Relaxed structures: Pm-3m BaZrO3(100) on P63/mmc MoTe2(0001)

3 cells of BaZrO3(100) on 5 of MoTe2(0001), with [011] along [1-100]; the film is strained by +3.5% and −0.4% in the plane and −0.5% along its normal. The learned potential PET-MAD placed the film on the substrate, for up to three pairs of terminations. DFT then relaxed up to 6 Å on each side of the interface, with the rest of the substrate held and the rest of the film rigid, and the same atoms of each slab alone.

The strained slab of Pm-3m BaZrO3(100) alone (15 Ba, 45 O and 15 Zr atoms), relaxed in r2SCAN+rVV10:
75
Lattice="0 6.1415 0 -8.8645 -3.0708 0 0 0 32" pbc="T T F"
Zr -5.393 -1.105 6.7
O -6.871 0.428 6.681
O -3.917 0.427 6.681
O -0.961 0.427 6.681
Zr -8.348 1.966 6.7
Zr -2.438 1.966 6.7
O -6.871 3.497 6.681
O -3.916 3.498 6.681
O -0.962 3.497 6.681
Ba -8.349 -1.107 8.569
Ba -5.394 1.964 8.569
Ba -2.439 5.034 8.569
O -5.394 -1.106 8.659
O -8.349 1.965 8.659
O -2.439 1.965 8.659
Zr -5.393 -1.105 10.77
O -6.872 0.43 10.763
O -3.917 0.429 10.763
O -0.962 0.43 10.763
Zr -8.348 1.966 10.77
Zr -2.438 1.966 10.77
O -6.872 3.5 10.763
O -3.917 3.501 10.763
O -0.962 3.5 10.763
Ba -8.349 -1.106 12.827
O -5.394 -1.106 12.827
O -8.349 1.965 12.827
Ba -5.394 1.965 12.827
O -2.44 1.965 12.827
Ba -2.44 5.036 12.827
Zr -5.394 -1.106 14.914
O -6.872 0.43 14.914
O -3.917 0.43 14.914
O -0.962 0.43 14.914
Zr -8.349 1.965 14.914
Zr -2.44 1.965 14.914
O -6.872 3.501 14.914
O -3.917 3.501 14.914
O -0.962 3.501 14.914
Ba -8.349 -1.106 17.001
O -5.394 -1.106 17.001
O -8.349 1.965 17.001
Ba -5.394 1.965 17.001
O -2.44 1.965 17.001
Ba -2.44 5.036 17.001
Zr -5.394 -1.106 19.088
O -6.872 0.43 19.088
O -3.917 0.43 19.088
O -0.962 0.43 19.088
Zr -8.349 1.965 19.088
Zr -2.44 1.965 19.088
O -6.872 3.501 19.088
O -3.917 3.501 19.088
O -0.962 3.501 19.088
Ba -8.346 -1.103 21.135
Ba -5.391 1.967 21.135
Ba -2.436 5.038 21.135
O -5.395 -1.109 21.161
O -8.35 1.962 21.161
O -2.44 1.962 21.161
Zr -5.391 -1.102 23.303
O -6.875 0.427 23.272
O -3.918 0.428 23.273
O -0.965 0.427 23.272
Zr -8.345 1.969 23.303
Zr -2.436 1.969 23.303
O -6.873 3.499 23.273
O -3.92 3.498 23.272
O -0.963 3.499 23.273
Ba -8.34 -1.094 25.148
Ba -5.385 1.977 25.148
Ba -2.43 5.048 25.148
O -5.402 -1.117 25.326
O -8.357 1.954 25.326
O -2.448 1.954 25.326

The interface (15 Ba, 20 Mo, 45 O, 40 Te and 15 Zr atoms), relaxed in r2SCAN+rVV10:
135
Lattice="0 6.1415 0 -8.8645 -3.0708 0 0 0 60.48" pbc="T T F"
Te -7.097 -2.047 6.896
Te -5.324 1.024 6.896
Te -1.778 1.024 6.896
Te -3.551 4.094 6.896
Te -0.005 4.094 6.896
Mo -5.326 -1.023 8.685
Mo -7.099 2.048 8.685
Mo -3.553 2.048 8.685
Mo -0.007 2.048 8.685
Mo -1.78 5.119 8.685
Te -7.098 -2.047 10.479
Te -5.325 1.024 10.479
Te -1.779 1.024 10.479
Te -3.552 4.094 10.479
Te -0.006 4.094 10.479
Te -5.319 -1.024 13.957
Te -7.092 2.047 13.957
Te -3.546 2.047 13.957
Te 0 2.047 13.957
Te -1.773 5.118 13.957
Mo -7.092 -2.047 15.752
Mo -5.319 1.024 15.752
Mo -1.773 1.024 15.752
Mo -3.546 4.094 15.752
Mo 0 4.094 15.752
Te -5.319 -1.024 17.548
Te -7.092 2.047 17.548
Te -3.546 2.047 17.548
Te 0 2.047 17.548
Te -1.773 5.118 17.548
Te -7.092 -2.047 21.077
Te -5.319 1.024 21.077
Te -1.773 1.024 21.077
Te -3.546 4.094 21.077
Te 0 4.094 21.077
Mo -5.319 -1.024 22.872
Mo -7.092 2.047 22.872
Mo -3.546 2.047 22.872
Mo 0 2.047 22.872
Mo -1.773 5.118 22.872
Te -7.092 -2.047 24.668
Te -5.319 1.024 24.668
Te -1.773 1.024 24.668
Te -3.546 4.094 24.668
Te 0 4.094 24.668
Te -5.33 -1.045 28.159
Te -7.103 2.023 28.162
Te -3.557 2.025 28.165
Te -0.011 2.025 28.158
Te -1.786 5.096 28.163
Mo -7.104 -2.068 29.952
Mo -5.332 0.999 29.957
Mo -1.78 1.004 29.955
Mo -3.563 4.075 29.956
Mo -0.013 4.069 29.955
Te -5.342 -1.047 31.75
Te -7.108 2.037 31.745
Te -3.556 2.014 31.745
Te -1.784 5.087 31.744
Te -0.002 2.028 31.752
O -6.963 -2.4 34.942
O -3.988 0.275 34.941
O -1.055 3.649 34.938
Ba -6.976 0.355 35.101
Ba -1.061 0.418 35.11
Ba -4.003 3.67 35.095
O -5.486 2.017 36.92
O -2.537 2.019 36.944
O -8.453 -1.051 37.014
Zr -4.013 0.49 36.96
O -8.434 2.023 36.981
Zr -6.962 3.538 36.958
Zr -1.058 3.545 36.961
O -5.488 -1.05 37.063
O -2.525 5.093 37.055
Ba -6.967 0.473 39.118
O -4.01 0.518 39.088
Ba -1.053 0.478 39.118
O -6.962 3.541 39.088
Ba -4.009 3.562 39.119
O -1.052 3.552 39.091
O -8.441 -1.05 41.16
O -5.487 -1.05 41.16
Zr -4.009 0.486 41.16
O -8.441 2.021 41.16
O -5.487 2.021 41.16
O -2.532 2.021 41.16
Zr -6.964 3.556 41.16
Zr -1.054 3.556 41.16
O -2.532 5.092 41.16
Ba -6.964 0.486 43.247
O -4.009 0.486 43.247
Ba -1.054 0.486 43.247
O -6.964 3.556 43.247
Ba -4.009 3.556 43.247
O -1.054 3.556 43.247
O -8.441 -1.05 45.334
O -5.487 -1.05 45.334
Zr -4.009 0.486 45.334
O -8.441 2.021 45.334
O -5.487 2.021 45.334
O -2.532 2.021 45.334
Zr -6.964 3.556 45.334
Zr -1.054 3.556 45.334
O -2.532 5.092 45.334
Ba -6.964 0.486 47.421
O -4.009 0.486 47.421
Ba -1.054 0.486 47.421
O -6.964 3.556 47.421
Ba -4.009 3.556 47.421
O -1.054 3.556 47.421
O -8.443 -1.053 49.487
O -5.486 -1.051 49.488
Zr -4.013 0.482 49.478
O -8.441 2.02 49.488
O -5.488 2.018 49.487
O -2.531 2.02 49.488
Zr -6.968 3.553 49.478
Zr -1.058 3.553 49.478
O -2.533 5.089 49.487
O -4.005 0.484 51.59
O -6.959 3.555 51.59
O -1.05 3.555 51.59
Ba -6.966 0.485 51.68
Ba -1.056 0.485 51.68
Ba -4.011 3.556 51.68
O -8.436 -1.053 53.573
O -5.482 -1.049 53.574
Zr -4.013 0.48 53.552
O -8.437 2.022 53.574
O -5.481 2.018 53.573
O -2.527 2.022 53.574
Zr -6.968 3.551 53.552
Zr -1.058 3.551 53.552
O -2.526 5.088 53.573

The strained slab of Pm-3m BaZrO3(100) alone (15 Ba, 45 O and 15 Zr atoms), relaxed in r2SCAN+rVV10:
75
Lattice="0 6.1415 0 -8.8645 -3.0708 0 0 0 32" pbc="T T F"
O -4.018 0.725 6.687
O -6.96 3.388 6.686
O -1.061 3.381 6.685
Ba -6.979 0.62 6.848
Ba -1.068 0.624 6.848
Ba -4.027 3.454 6.845
O -8.442 -1.048 8.739
O -5.494 -1.04 8.661
Zr -4.02 0.493 8.702
O -8.461 2.024 8.734
Zr -6.973 3.584 8.702
Zr -1.068 3.584 8.701
O -2.546 5.099 8.655
O -5.5 2.027 8.809
O -2.537 2.026 8.807
O -4.016 0.45 10.832
O -6.972 3.568 10.834
O -1.063 3.569 10.833
Ba -6.976 0.507 10.869
Ba -1.063 0.509 10.869
Ba -4.02 3.557 10.871
O -8.451 -1.044 12.907
O -5.496 -1.044 12.907
Zr -4.018 0.491 12.907
O -8.451 2.026 12.907
O -5.496 2.026 12.907
O -2.541 2.026 12.907
Zr -6.973 3.562 12.907
Zr -1.063 3.562 12.907
O -2.541 5.097 12.907
Ba -6.973 0.491 14.994
O -4.018 0.491 14.994
Ba -1.063 0.491 14.994
O -6.973 3.562 14.994
Ba -4.018 3.562 14.994
O -1.063 3.562 14.994
O -8.451 -1.044 17.081
O -5.496 -1.044 17.081
Zr -4.018 0.491 17.081
O -8.451 2.026 17.081
O -5.496 2.026 17.081
O -2.541 2.026 17.081
Zr -6.973 3.562 17.081
Zr -1.063 3.562 17.081
O -2.541 5.097 17.081
Ba -6.973 0.491 19.168
O -4.018 0.491 19.168
Ba -1.063 0.491 19.168
O -6.973 3.562 19.168
Ba -4.018 3.562 19.168
O -1.063 3.562 19.168
O -8.452 -1.047 21.234
O -5.495 -1.046 21.235
Zr -4.022 0.487 21.225
O -8.45 2.025 21.235
O -5.497 2.023 21.234
O -2.54 2.025 21.235
Zr -6.977 3.558 21.225
Zr -1.067 3.558 21.225
O -2.542 5.094 21.234
O -4.014 0.49 23.337
O -6.968 3.561 23.337
O -1.059 3.561 23.337
Ba -6.975 0.49 23.427
Ba -1.066 0.49 23.427
Ba -4.021 3.561 23.427
O -8.445 -1.048 25.319
O -5.491 -1.044 25.321
Zr -4.022 0.486 25.299
O -8.446 2.027 25.321
O -5.49 2.023 25.319
O -2.536 2.027 25.321
Zr -6.977 3.557 25.299
Zr -1.067 3.557 25.299
O -2.535 5.094 25.319
